Relaxed structures from a DFT study of Al(CH3CH(CH2)CH3)Cl adsorbed on Al-terminated RuAl(100)

They can include metastable forms and reference structures, such as a clean host or a free molecule. Learned potentials proposed many of the starting structures, and made any amorphous part.

A slab (Al49C4ClH9Ru36), relaxed in rev-vdW-DF2 with the first 48 atoms held:
99
Lattice="10.7907 0 0 -4.1503 9.9606 0 0 0 27.5" pbc="T T F"
Al 0 0 6
Al 4.15 0.83 6
Al 8.3 1.66 6
Al 1.66 2.49 6
Al 5.81 3.32 6
Al -0.83 4.15 6
Al 3.32 4.98 6
Al 7.471 5.81 6
Al 0.83 6.64 6
Al 4.98 7.471 6
Al -1.66 8.3 6
Al 2.49 9.131 6
Ru 2.075 0.415 7.496
Ru 6.225 1.245 7.496
Ru -0.415 2.075 7.496
Ru 3.735 2.905 7.496
Ru 7.886 3.735 7.496
Ru 1.245 4.565 7.496
Ru 5.395 5.395 7.496
Ru -1.245 6.225 7.496
Ru 2.905 7.056 7.496
Ru 7.055 7.886 7.496
Ru 0.415 8.716 7.496
Ru 4.565 9.546 7.496
Al 0 0 8.993
Al 4.15 0.83 8.993
Al 8.3 1.66 8.993
Al 1.66 2.49 8.993
Al 5.81 3.32 8.993
Al -0.83 4.15 8.993
Al 3.32 4.98 8.993
Al 7.471 5.81 8.993
Al 0.83 6.64 8.993
Al 4.98 7.471 8.993
Al -1.66 8.3 8.993
Al 2.49 9.131 8.993
Ru 2.075 0.415 10.489
Ru 6.225 1.245 10.489
Ru -0.415 2.075 10.489
Ru 3.735 2.905 10.489
Ru 7.886 3.735 10.489
Ru 1.245 4.565 10.489
Ru 5.395 5.395 10.489
Ru -1.245 6.225 10.489
Ru 2.905 7.056 10.489
Ru 7.055 7.886 10.489
Ru 0.415 8.716 10.489
Ru 4.565 9.546 10.489
Al 7.458 5.808 11.948
Al 10.783 0 11.96
Al 4.154 0.814 11.952
Al 8.298 1.658 11.959
Al 1.657 2.49 11.954
Al 5.813 3.325 11.952
Al -0.829 4.151 11.955
Al 3.311 5.005 11.983
Al 0.855 6.646 11.994
Al 4.956 7.474 11.994
Al -1.64 8.308 11.954
Al 2.5 9.109 12.002
Ru 2.073 0.413 13.525
Ru 6.222 1.259 13.517
Ru -0.415 2.079 13.503
Ru 3.736 2.88 13.484
Ru 7.883 3.746 13.518
Ru 1.252 4.58 13.521
Ru 5.372 5.411 13.503
Ru -1.27 6.223 13.499
Ru 7.085 7.893 13.498
Ru 0.456 8.706 13.524
Ru 4.543 9.535 13.535
Ru 2.906 7.068 14.139
Al 10.775 0.012 14.775
Al 4.141 0.815 14.768
Al 8.311 1.673 14.77
Al 1.65 2.49 14.776
Al 5.814 3.33 14.766
Al -0.829 4.141 14.778
Al 3.356 4.795 14.829
Al 7.447 5.803 14.774
Al -1.627 8.317 14.776
Al 0.645 6.607 14.869
Al 5.171 7.519 14.866
Al 2.452 9.339 14.979
Al 2.918 7.063 16.573
H 5.61 5.33 17.345
Cl 2.451 9.202 17.397
H 2.654 4.952 18.035
H 4.916 3.95 18.233
C 3.01 5.978 18.246
H 5.266 7.723 18.234
C 5.338 4.962 18.351
H 6.267 4.876 18.937
H 2.234 6.436 18.89
C 4.343 5.911 19.021
C 4.972 7.292 19.211
H 4.276 7.999 19.685
H 5.882 7.235 19.829
H 4.127 5.503 20.027

A slab (Al49C4ClH9Ru36), relaxed in rev-vdW-DF2 with the first 48 atoms held:
99
Lattice="10.7907 0 0 -4.1503 9.9606 0 0 0 27.5" pbc="T T F"
Al 0 0 6
Al 4.15 0.83 6
Al 8.3 1.66 6
Al 1.66 2.49 6
Al 5.81 3.32 6
Al -0.83 4.15 6
Al 3.32 4.98 6
Al 7.471 5.81 6
Al 0.83 6.64 6
Al 4.98 7.471 6
Al -1.66 8.3 6
Al 2.49 9.131 6
Ru 2.075 0.415 7.496
Ru 6.225 1.245 7.496
Ru -0.415 2.075 7.496
Ru 3.735 2.905 7.496
Ru 7.886 3.735 7.496
Ru 1.245 4.565 7.496
Ru 5.395 5.395 7.496
Ru -1.245 6.225 7.496
Ru 2.905 7.056 7.496
Ru 7.055 7.886 7.496
Ru 0.415 8.716 7.496
Ru 4.565 9.546 7.496
Al 0 0 8.993
Al 4.15 0.83 8.993
Al 8.3 1.66 8.993
Al 1.66 2.49 8.993
Al 5.81 3.32 8.993
Al -0.83 4.15 8.993
Al 3.32 4.98 8.993
Al 7.471 5.81 8.993
Al 0.83 6.64 8.993
Al 4.98 7.471 8.993
Al -1.66 8.3 8.993
Al 2.49 9.131 8.993
Ru 2.075 0.415 10.489
Ru 6.225 1.245 10.489
Ru -0.415 2.075 10.489
Ru 3.735 2.905 10.489
Ru 7.886 3.735 10.489
Ru 1.245 4.565 10.489
Ru 5.395 5.395 10.489
Ru -1.245 6.225 10.489
Ru 2.905 7.056 10.489
Ru 7.055 7.886 10.489
Ru 0.415 8.716 10.489
Ru 4.565 9.546 10.489
Al -1.675 8.297 11.949
Al 10.766 0.002 11.994
Al 4.171 0.838 11.954
Al 8.31 1.639 12.001
Al 1.652 2.49 11.959
Al 5.815 3.304 11.953
Al -0.834 4.148 11.959
Al 3.317 4.979 11.953
Al 7.473 5.816 11.954
Al 0.83 6.64 11.954
Al 4.972 7.495 11.983
Al 2.514 9.136 11.99
Ru 2.105 0.422 13.495
Ru 6.264 1.237 13.524
Ru -0.437 2.066 13.533
Ru 3.733 2.902 13.525
Ru 7.882 3.75 13.52
Ru 1.245 4.569 13.502
Ru 5.397 5.369 13.484
Ru -1.25 6.235 13.518
Ru 2.91 7.068 13.517
Ru 7.032 7.899 13.514
Ru 0.388 8.712 13.497
Ru 4.567 9.56 14.117
Al 4.182 0.843 14.775
Al 1.645 2.502 14.773
Al 5.801 3.306 14.771
Al -0.818 4.163 14.771
Al 3.309 4.98 14.774
Al 7.473 5.819 14.774
Al 0.83 6.631 14.774
Al 5.008 7.285 14.825
Al -1.68 8.293 14.78
Al 2.308 9.096 14.848
Al 0.191 0.051 14.86
Al 8.265 1.866 14.971
Al 4.582 9.551 16.542
Cl 8.293 1.681 17.427
H 4.867 7.325 17.787
H 2.044 8.945 17.779
H 2.271 7.203 18.086
C 4.787 8.379 18.13
C 2.294 8.2 18.559
H 5.764 8.605 18.599
C 3.665 8.475 19.181
H 1.489 8.239 19.31
H 3.656 9.507 19.577
H 3.925 6.475 20.004
C 3.92 7.521 20.353
H 4.895 7.721 20.822
H 3.143 7.616 21.127

A slab (Al49C4ClH9Ru36), relaxed in rev-vdW-DF2 with the first 48 atoms held:
99
Lattice="10.7907 0 0 -4.1503 9.9606 0 0 0 27.5" pbc="T T F"
Al 0 0 6
Al 4.15 0.83 6
Al 8.3 1.66 6
Al 1.66 2.49 6
Al 5.81 3.32 6
Al -0.83 4.15 6
Al 3.32 4.98 6
Al 7.471 5.81 6
Al 0.83 6.64 6
Al 4.98 7.471 6
Al -1.66 8.3 6
Al 2.49 9.131 6
Ru 2.075 0.415 7.496
Ru 6.225 1.245 7.496
Ru -0.415 2.075 7.496
Ru 3.735 2.905 7.496
Ru 7.886 3.735 7.496
Ru 1.245 4.565 7.496
Ru 5.395 5.395 7.496
Ru -1.245 6.225 7.496
Ru 2.905 7.056 7.496
Ru 7.055 7.886 7.496
Ru 0.415 8.716 7.496
Ru 4.565 9.546 7.496
Al 0 0 8.993
Al 4.15 0.83 8.993
Al 8.3 1.66 8.993
Al 1.66 2.49 8.993
Al 5.81 3.32 8.993
Al -0.83 4.15 8.993
Al 3.32 4.98 8.993
Al 7.471 5.81 8.993
Al 0.83 6.64 8.993
Al 4.98 7.471 8.993
Al -1.66 8.3 8.993
Al 2.49 9.131 8.993
Ru 2.075 0.415 10.489
Ru 6.225 1.245 10.489
Ru -0.415 2.075 10.489
Ru 3.735 2.905 10.489
Ru 7.886 3.735 10.489
Ru 1.245 4.565 10.489
Ru 5.395 5.395 10.489
Ru -1.245 6.225 10.489
Ru 2.905 7.056 10.489
Ru 7.055 7.886 10.489
Ru 0.415 8.716 10.489
Ru 4.565 9.546 10.489
Al -0.003 0.024 11.992
Al 4.133 0.828 11.952
Al 8.326 1.663 11.983
Al 1.637 2.49 12.001
Al 5.814 3.325 11.954
Al -0.819 4.128 11.995
Al 3.319 4.976 11.958
Al 7.473 5.797 11.95
Al 0.833 6.633 11.959
Al 4.981 7.47 11.954
Al -1.662 8.322 11.954
Al 2.49 9.127 11.951
Ru 2.05 0.448 13.525
Ru 6.2 1.236 13.484
Ru 3.749 2.908 13.518
Ru 7.908 3.719 13.512
Ru 1.244 4.54 13.534
Ru 5.406 5.396 13.517
Ru -1.251 6.256 13.498
Ru 2.909 7.057 13.502
Ru 7.063 7.861 13.5
Ru 0.412 8.713 13.524
Ru 4.576 9.556 13.509
Ru -0.404 2.08 14.134
Al 4.14 0.816 14.769
Al 8.116 1.615 14.826
Al 5.817 3.327 14.773
Al 3.327 4.996 14.769
Al 7.471 5.786 14.781
Al 0.847 6.63 14.773
Al 4.972 7.47 14.774
Al -1.658 8.338 14.777
Al 2.494 9.121 14.767
Al -0.856 4.346 14.866
Al 6.677 9.776 14.867
Al 1.865 2.535 14.979
Al -0.42 2.095 16.568
Cl 1.729 2.49 17.4
H 4.265 9.521 17.364
H 8.272 2.557 17.991
H 7.084 0.391 18.21
C 9.261 2.12 18.227
H 6.665 9.696 18.278
C 3.903 9.847 18.356
H -1.017 2.867 18.863
C 9.071 0.812 19.023
H 3.728 8.942 18.959
C 10.395 0.078 19.244
H 0.357 0.724 19.719
H 6.107 9.147 19.875
H 8.668 1.079 20.019

A slab (Al49C4ClH9Ru36), relaxed in rev-vdW-DF2 with the first 48 atoms held:
99
Lattice="10.7907 0 0 -4.1503 9.9606 0 0 0 27.5" pbc="T T F"
Al 0 0 6
Al 4.15 0.83 6
Al 8.3 1.66 6
Al 1.66 2.49 6
Al 5.81 3.32 6
Al -0.83 4.15 6
Al 3.32 4.98 6
Al 7.471 5.81 6
Al 0.83 6.64 6
Al 4.98 7.471 6
Al -1.66 8.3 6
Al 2.49 9.131 6
Ru 2.075 0.415 7.496
Ru 6.225 1.245 7.496
Ru -0.415 2.075 7.496
Ru 3.735 2.905 7.496
Ru 7.886 3.735 7.496
Ru 1.245 4.565 7.496
Ru 5.395 5.395 7.496
Ru -1.245 6.225 7.496
Ru 2.905 7.056 7.496
Ru 7.055 7.886 7.496
Ru 0.415 8.716 7.496
Ru 4.565 9.546 7.496
Al 0 0 8.993
Al 4.15 0.83 8.993
Al 8.3 1.66 8.993
Al 1.66 2.49 8.993
Al 5.81 3.32 8.993
Al -0.83 4.15 8.993
Al 3.32 4.98 8.993
Al 7.471 5.81 8.993
Al 0.83 6.64 8.993
Al 4.98 7.471 8.993
Al -1.66 8.3 8.993
Al 2.49 9.131 8.993
Ru 2.075 0.415 10.489
Ru 6.225 1.245 10.489
Ru -0.415 2.075 10.489
Ru 3.735 2.905 10.489
Ru 7.886 3.735 10.489
Ru 1.245 4.565 10.489
Ru 5.395 5.395 10.489
Ru -1.245 6.225 10.489
Ru 2.905 7.056 10.489
Ru 7.055 7.886 10.489
Ru 0.415 8.716 10.489
Ru 4.565 9.546 10.489
Al 4.174 0.836 11.995
Al 8.276 1.662 11.996
Al 1.681 2.496 11.954
Al 5.82 3.298 12.002
Al -0.839 4.149 11.959
Al 3.324 4.963 11.951
Al 7.468 5.806 11.957
Al 0.827 6.641 11.951
Al 4.982 7.479 11.952
Al -1.658 8.302 11.954
Al 2.482 9.155 11.984
Al 6.625 9.959 11.95
Ru 2.049 0.412 13.5
Ru -0.385 2.081 13.499
Ru 3.776 2.895 13.529
Ru 7.862 3.723 13.538
Ru 1.243 4.56 13.519
Ru 5.393 5.411 13.509
Ru -1.245 6.229 13.499
Ru 2.906 7.03 13.478
Ru 7.053 7.896 13.514
Ru 0.423 8.732 13.522
Ru 4.538 9.561 13.521
Ru 6.222 1.26 14.171
Al 1.693 2.507 14.777
Al -0.844 4.163 14.773
Al 3.309 4.973 14.767
Al 7.482 5.825 14.767
Al 0.822 6.636 14.765
Al 4.984 7.475 14.768
Al -1.659 8.289 14.774
Al 2.521 8.942 14.837
Al 6.619 9.95 14.781
Al 3.958 0.792 14.876
Al 8.493 1.709 14.864
Al 5.77 3.543 14.976
Al 6.22 1.313 16.591
H 2.593 8.387 17.072
Cl 5.776 3.431 17.422
H 0.202 8.901 17.664
C 2.336 8.722 18.113
C 6.701 0.278 18.214
H 0.697 7.274 18.195
C 0.873 8.351 18.347
H 7.775 0.498 18.373
H 4.322 8.148 18.814
H 3.115 6.84 18.918
C 3.266 7.925 19.032
H 6.181 0.678 19.103
H 0.579 8.6 19.38
H 3.077 8.188 20.085

A slab (Al49C4ClH9Ru36), relaxed in rev-vdW-DF2 with the first 48 atoms held:
99
Lattice="10.7907 0 0 -4.1503 9.9606 0 0 0 27.5" pbc="T T F"
Al 0 0 6
Al 4.15 0.83 6
Al 8.3 1.66 6
Al 1.66 2.49 6
Al 5.81 3.32 6
Al -0.83 4.15 6
Al 3.32 4.98 6
Al 7.471 5.81 6
Al 0.83 6.64 6
Al 4.98 7.471 6
Al -1.66 8.3 6
Al 2.49 9.131 6
Ru 2.075 0.415 7.496
Ru 6.225 1.245 7.496
Ru -0.415 2.075 7.496
Ru 3.735 2.905 7.496
Ru 7.886 3.735 7.496
Ru 1.245 4.565 7.496
Ru 5.395 5.395 7.496
Ru -1.245 6.225 7.496
Ru 2.905 7.056 7.496
Ru 7.055 7.886 7.496
Ru 0.415 8.716 7.496
Ru 4.565 9.546 7.496
Al 0 0 8.993
Al 4.15 0.83 8.993
Al 8.3 1.66 8.993
Al 1.66 2.49 8.993
Al 5.81 3.32 8.993
Al -0.83 4.15 8.993
Al 3.32 4.98 8.993
Al 7.471 5.81 8.993
Al 0.83 6.64 8.993
Al 4.98 7.471 8.993
Al -1.66 8.3 8.993
Al 2.49 9.131 8.993
Ru 2.075 0.415 10.489
Ru 6.225 1.245 10.489
Ru -0.415 2.075 10.489
Ru 3.735 2.905 10.489
Ru 7.886 3.735 10.489
Ru 1.245 4.565 10.489
Ru 5.395 5.395 10.489
Ru -1.245 6.225 10.489
Ru 2.905 7.056 10.489
Ru 7.055 7.886 10.489
Ru 0.415 8.716 10.489
Ru 4.565 9.546 10.489
Al 10.766 0 12.002
Al 4.158 0.835 11.952
Al 8.311 1.638 11.996
Al 1.658 2.486 11.957
Al 5.814 3.305 11.951
Al -0.828 4.142 11.959
Al 3.321 4.983 11.954
Al 7.468 5.832 11.954
Al 0.831 6.637 11.951
Al 4.977 7.495 11.995
Al -1.678 8.298 11.951
Al 2.516 9.133 11.984
Ru 2.091 0.419 13.51
Ru 6.25 1.226 13.521
Ru -0.418 2.049 13.537
Ru 3.746 2.906 13.515
Ru 7.879 3.766 13.499
Ru 1.248 4.566 13.499
Ru 5.402 5.37 13.5
Ru -1.249 6.222 13.519
Ru 2.917 7.069 13.521
Ru 7.031 7.919 13.529
Ru 0.391 8.707 13.478
Ru 4.58 9.549 14.17
Al 4.153 0.834 14.769
Al 1.669 2.506 14.767
Al 5.808 3.296 14.781
Al -0.812 4.142 14.773
Al 3.309 4.977 14.774
Al 7.473 5.847 14.777
Al 0.829 6.63 14.765
Al -1.663 8.288 14.767
Al 2.304 9.086 14.837
Al 8.272 1.857 14.864
Al 5.02 7.279 14.876
Al 0.22 0.048 14.977
Al 4.625 9.568 16.591
H 1.77 8.853 17.094
Cl 0.11 0.014 17.422
H 3.253 6.906 17.672
C 2.195 8.766 18.129
H 1.579 6.668 18.231
C 3.48 9.602 18.212
H 7.375 0.711 18.349
C 2.482 7.284 18.366
H 4.99 0.361 18.842
H 0.177 8.67 18.974
C 1.095 9.274 19.064
H 4.062 9.317 19.107
H 2.849 7.128 19.394
H 1.433 9.224 20.112
